Relaxed structures: Fm-3m NaCl(110) on P21/c SrNb2O6(010)

4 cells of NaCl(110) on 1 of SrNb2O6(010), with [1-10] along [100]; the film is strained by −0.8% and −2.1% in the plane and +1.5% along its normal. The learned potential PET-MAD placed the film on the substrate, for up to three pairs of terminations. DFT then relaxed up to 6 Å on each side of the interface, with the rest of the substrate held and the rest of the film rigid, and the same atoms of each slab alone.

The interface (40 Cl, 40 Na, 28 Nb, 84 O and 14 Sr atoms), relaxed in r2SCAN+rVV10:
206
Lattice="7.6884 0 0 0.068 11.0025 0 0 0 53.76" pbc="T T F"
O 0.099 0.201 7.406
O 3.734 0.201 7.411
O 3.609 3.3 7.84
O 5.832 9.204 7.752
O 0.255 3.302 7.853
O 1.987 9.255 8.294
Nb 4.014 9.541 8.403
Nb 7.737 9.536 8.408
Nb 0.029 1.71 8.623
Nb 3.827 1.713 8.62
Sr 5.801 6.055 8.63
O 5.772 1.583 8.732
Sr 1.95 4.874 8.871
O 1.931 1.407 9.213
O 4.091 7.686 9.2
O 7.527 7.682 9.196
O 4.181 10.475 9.93
O 7.539 10.477 9.928
O 4.127 5.146 10.089
O 7.457 5.14 10.097
O 4.099 2.285 10.619
O 7.466 2.269 10.627
O 1.95 6.826 10.587
Nb 3.752 7.103 11.121
Nb 7.729 7.112 11.141
O 1.949 3.935 11.209
Sr 2.001 10.733 11.185
O 5.804 7.087 11.306
Sr 5.778 0.515 11.509
Nb 0.078 3.896 11.515
Nb 4.008 3.913 11.542
O 5.802 4.04 12.134
O 0.438 8.676 12.106
O 3.497 8.668 12.123
O 0.259 5.815 12.555
O 3.66 5.803 12.555
O 0.265 0.287 12.923
O 3.586 0.286 12.917
O 5.842 9.581 13.349
O 0.396 3.179 13.39
O 3.467 3.17 13.361
Sr 5.804 5.926 13.947
O 5.764 1.617 13.96
Nb 0.148 9.415 13.991
Nb 4.077 9.429 13.952
Nb 3.679 1.573 14.337
Nb 7.609 1.587 14.298
Sr 1.952 5.076 14.343
O 1.992 9.386 14.33
O 1.915 1.422 14.94
O 4.289 7.832 14.929
O 7.36 7.824 14.9
O 4.171 10.717 15.372
O 7.491 10.716 15.367
O 4.137 5.216 15.71
O 7.457 5.214 15.716
O 1.949 6.923 16.142
O 4.255 2.331 16.154
O 7.326 2.322 16.183
Nb 3.713 7.074 16.745
Sr 1.986 10.578 16.74
O 1.958 3.885 16.753
Nb 7.643 7.088 16.785
Sr 5.77 0.425 17.136
Nb 0.114 3.914 17.091
Nb 4.043 3.928 17.131
O 5.798 7.118 17.123
O 5.808 4.079 17.733
O 0.43 8.68 17.693
O 3.501 8.671 17.722
O 0.299 5.788 18.16
O 3.62 5.787 18.165
O 0.265 0.287 18.509
O 3.586 0.286 18.504
O 3.467 3.17 18.947
O 5.842 9.581 18.936
O 0.396 3.179 18.976
O 5.764 1.617 19.546
Sr 5.804 5.926 19.533
Nb 4.077 9.429 19.538
Nb 0.148 9.415 19.578
Nb 3.679 1.573 19.924
Nb 7.609 1.587 19.884
Sr 1.952 5.076 19.929
O 1.992 9.386 19.916
O 1.915 1.422 20.526
O 4.289 7.832 20.515
O 7.36 7.824 20.486
O 4.171 10.717 20.959
O 7.491 10.716 20.953
O 4.119 5.247 21.29
O 7.466 5.242 21.291
O 4.281 2.329 21.723
O 7.299 2.318 21.753
O 1.953 6.995 21.789
O 1.953 3.894 22.331
Nb 3.747 7.097 22.356
Nb 7.653 7.113 22.391
Sr 1.983 10.524 22.365
Nb 0.09 3.913 22.643
Sr 5.765 0.309 22.665
Nb 4.044 3.926 22.688
O 5.802 7.09 22.731
O 5.809 4.114 23.29
O 3.644 8.737 23.287
O 0.298 8.754 23.278
O 0.303 5.8 23.755
O 3.626 5.795 23.765
O 0.196 0.487 24.024
O 3.637 0.477 24.019
O 0.334 3.201 24.503
O 3.526 3.185 24.476
O 5.826 9.708 24.703
Sr 5.814 5.9 25.13
Nb 3.943 9.356 25.244
Nb 7.728 9.361 25.245
O 1.984 9.51 25.202
Sr 1.956 4.878 25.391
Nb 3.778 1.546 25.469
Nb 0.05 1.557 25.472
O 5.763 1.787 25.668
O 4.185 7.744 25.978
O 7.471 7.747 25.972
O 1.924 1.757 26.181
O 4.004 10.858 26.547
O 7.659 10.865 26.549
Cl 4.016 4.406 27.393
Cl 7.577 4.424 27.404
Na 1.918 0.21 27.967
Na 5.762 0.272 28.023
Na 3.936 7.036 28.128
Na 7.693 7.045 28.128
Cl 1.972 8.714 28.643
Cl 5.813 8.79 28.742
Cl 3.83 0.941 30.068
Cl 7.688 0.944 30.066
Na 3.857 3.681 30.304
Na 7.689 3.686 30.304
Cl 3.87 6.307 30.631
Cl 7.725 6.312 30.633
Na 0.063 9.112 30.558
Na 3.876 9.109 30.559
Na 1.915 0.899 32.291
Na 5.76 0.891 32.286
Cl 1.932 3.574 32.313
Cl 5.776 3.572 32.314
Na 5.796 6.374 32.446
Na 1.952 6.368 32.454
Cl 1.968 9.195 32.464
Cl 5.812 9.193 32.468
Cl 3.839 0.885 34.397
Cl 7.683 0.885 34.397
Na 3.856 3.635 34.397
Na 7.7 3.635 34.397
Cl 3.873 6.386 34.397
Cl 7.717 6.386 34.397
Na 3.89 9.136 34.397
Na 7.734 9.136 34.397
Na 1.917 0.885 36.389
Na 5.761 0.885 36.389
Cl 1.934 3.635 36.389
Cl 5.778 3.635 36.389
Na 1.951 6.386 36.389
Na 5.795 6.386 36.389
Cl 1.968 9.136 36.389
Cl 5.812 9.136 36.389
Cl 3.839 0.885 38.38
Cl 7.683 0.885 38.38
Na 3.856 3.635 38.38
Na 7.7 3.635 38.38
Cl 3.873 6.386 38.38
Cl 7.717 6.386 38.38
Na 3.89 9.136 38.38
Na 7.734 9.136 38.38
Na 1.917 0.885 40.372
Na 5.761 0.885 40.372
Cl 1.934 3.635 40.372
Cl 5.778 3.635 40.372
Na 1.951 6.386 40.372
Na 5.795 6.386 40.372
Cl 1.968 9.136 40.372
Cl 5.812 9.136 40.372
Na 3.852 3.635 42.332
Na 7.697 3.635 42.332
Na 3.886 9.137 42.332
Na 7.731 9.137 42.332
Cl 3.841 0.884 42.382
Cl 7.685 0.884 42.382
Cl 3.874 6.385 42.382
Cl 7.719 6.385 42.382
Cl 1.932 3.635 44.327
Cl 5.776 3.635 44.327
Cl 1.966 9.136 44.327
Cl 5.81 9.136 44.327
Na 1.923 0.886 44.423
Na 5.767 0.886 44.423
Na 1.957 6.387 44.423
Na 5.801 6.387 44.423
Na 3.85 3.636 46.177
Na 7.695 3.636 46.177
Na 3.884 9.138 46.177
Na 7.729 9.138 46.177
Cl 3.844 0.883 46.381
Cl 7.688 0.883 46.381
Cl 3.878 6.384 46.381
Cl 7.722 6.384 46.381

The strained slab of Fm-3m NaCl(110) alone (40 Cl and 40 Na atoms), relaxed in r2SCAN+rVV10:
80
Lattice="7.6884 0 0 0.068 11.0025 0 0 0 32" pbc="T T F"
Cl 1.934 3.622 7.005
Cl 5.777 3.628 7.005
Cl 1.969 9.125 7.006
Cl 5.812 9.128 7.007
Na 1.911 0.874 7.205
Na 5.753 0.88 7.204
Na 1.945 6.375 7.206
Na 5.788 6.383 7.202
Na 3.856 3.627 8.955
Na 7.699 3.629 8.954
Na 3.889 9.128 8.959
Na 7.733 9.129 8.953
Cl 3.834 0.876 9.059
Cl 7.677 0.877 9.058
Cl 3.869 6.376 9.059
Cl 7.712 6.378 9.057
Na 1.911 0.878 11.05
Cl 1.931 3.628 11.005
Cl 5.775 3.63 11.006
Cl 1.965 9.129 11.005
Cl 5.81 9.128 11.006
Na 5.756 0.881 11.055
Na 1.947 6.379 11.051
Na 5.791 6.382 11.053
Cl 3.836 0.879 13.012
Cl 7.681 0.879 13.012
Na 3.853 3.63 13.012
Na 7.698 3.63 13.012
Cl 3.87 6.38 13.012
Cl 7.715 6.38 13.012
Na 3.887 9.131 13.012
Na 7.732 9.131 13.012
Na 1.914 0.879 15.004
Na 5.758 0.879 15.004
Cl 1.931 3.63 15.004
Cl 5.775 3.63 15.004
Na 1.948 6.38 15.004
Na 5.792 6.38 15.004
Cl 1.965 9.131 15.004
Cl 5.81 9.131 15.004
Cl 3.836 0.879 16.995
Cl 7.681 0.879 16.995
Na 3.853 3.63 16.995
Na 7.698 3.63 16.995
Cl 3.87 6.38 16.995
Cl 7.715 6.38 16.995
Na 3.887 9.131 16.995
Na 7.732 9.131 16.995
Na 1.914 0.879 18.987
Na 5.758 0.879 18.987
Cl 1.931 3.63 18.987
Cl 5.775 3.63 18.987
Na 1.948 6.38 18.987
Na 5.792 6.38 18.987
Cl 1.965 9.131 18.987
Cl 5.81 9.131 18.987
Na 3.85 3.63 20.947
Na 7.694 3.63 20.947
Na 3.884 9.131 20.947
Na 7.728 9.131 20.947
Cl 3.838 0.879 20.997
Cl 7.682 0.879 20.997
Cl 3.872 6.38 20.997
Cl 7.716 6.38 20.997
Cl 1.929 3.63 22.941
Cl 5.774 3.63 22.941
Cl 1.964 9.131 22.941
Cl 5.808 9.131 22.941
Na 1.921 0.88 23.037
Na 5.765 0.88 23.037
Na 1.955 6.382 23.037
Na 5.799 6.382 23.037
Na 3.848 3.631 24.792
Na 7.692 3.631 24.792
Na 3.882 9.132 24.792
Na 7.726 9.132 24.792
Cl 3.841 0.878 24.995
Cl 7.686 0.878 24.995
Cl 3.876 6.379 24.995
Cl 7.72 6.379 24.995
